Relaxed surfaces of AlTi4N3 (P63/mmc)

Miller indices refer to the conventional cell with roughly a = 3.0 Å, c = 23.4 Å. A slab's termination, or an adsorbate's site, needn't be the most stable one. Unless it was free, the lattice is the bulk crystal's, which may come from another functional.

A (10-10) slab with CO added as an adsorbate (Al12CN36OTi48), relaxed in r2SCAN with the first 80 atoms held:
98
Lattice="5.9597 0 0 0 23.405 0 0 0 26.743" pbc="T T F"
Al 0 17.554 6.408
Al 2.98 17.554 6.408
Ti 1.49 15.335 7.237
Ti 4.47 15.335 7.237
Ti 1.49 19.772 7.237
Ti 4.47 19.772 7.237
N 0 14.15 7.863
N 2.98 14.15 7.863
N 0 20.958 7.863
N 2.98 20.958 7.863
Ti 1.49 13.035 8.855
Ti 4.47 13.035 8.855
Al 1.49 17.554 8.88
Al 4.47 17.554 8.88
Ti 1.49 22.073 8.855
Ti 4.47 22.073 8.855
N 0 11.717 9.51
N 2.98 11.717 9.51
N 0 23.39 9.51
N 2.98 23.39 9.51
Ti 0 15.37 9.676
Ti 2.98 15.37 9.676
Ti 0 19.737 9.676
Ti 2.98 19.737 9.676
Ti 1.49 1.085 10.458
Ti 4.47 1.085 10.458
Ti 1.49 10.617 10.458
Ti 4.47 10.617 10.458
N 1.49 14.188 10.515
N 4.47 14.188 10.515
N 1.49 20.92 10.515
N 4.47 20.92 10.515
N 0 2.463 11.103
N 2.98 2.463 11.103
N 0 9.24 11.103
N 2.98 9.24 11.103
Ti 0 12.972 11.302
Ti 2.98 12.972 11.302
Ti 0 22.135 11.302
Ti 2.98 22.135 11.302
Al 0 17.554 11.445
Al 2.98 17.554 11.445
Ti 1.49 3.512 11.978
Ti 4.47 3.512 11.978
Ti 1.49 8.191 11.978
Ti 4.47 8.191 11.978
N 1.49 0 12.121
N 4.47 0 12.121
N 1.49 11.702 12.121
N 4.47 11.702 12.121
Ti 1.49 15.214 12.265
Ti 4.47 15.214 12.265
Ti 1.49 19.893 12.265
Ti 4.47 19.893 12.265
Al 0 5.851 12.798
Al 2.98 5.851 12.798
Ti 0 1.27 12.941
Ti 2.98 1.27 12.941
Ti 0 10.433 12.941
Ti 2.98 10.433 12.941
N 0 14.165 13.139
N 2.98 14.165 13.139
N 0 20.942 13.139
N 2.98 20.942 13.139
N 1.49 2.485 13.728
N 4.47 2.485 13.728
N 1.49 9.217 13.728
N 4.47 9.217 13.728
Ti 1.49 12.788 13.785
Ti 4.47 12.788 13.785
Ti 1.49 22.32 13.785
Ti 4.47 22.32 13.785
Ti 0 3.668 14.567
Ti 2.98 3.668 14.567
Ti 0 8.035 14.567
Ti 2.98 8.035 14.567
N 0 0.015 14.733
N 2.98 0.015 14.733
N 0 11.688 14.733
N 2.98 11.688 14.733
Al 4.495 5.847 15.346
Ti 1.496 1.332 15.385
Ti 4.461 1.34 15.385
Al 1.46 5.828 15.363
Ti 1.488 10.376 15.387
Ti 4.466 10.383 15.382
N 0.006 2.448 16.26
N 2.975 2.454 16.371
N 2.965 9.281 16.382
N 5.955 9.271 16.366
Ti 1.473 8.089 17.005
Ti 4.454 8.112 16.992
Ti 4.523 3.617 17.143
Ti 1.432 3.561 17.181
Al 2.987 5.906 17.713
Al 5.866 5.961 17.813
C 5.817 3.818 18.616
O 0.93 3.478 19.192
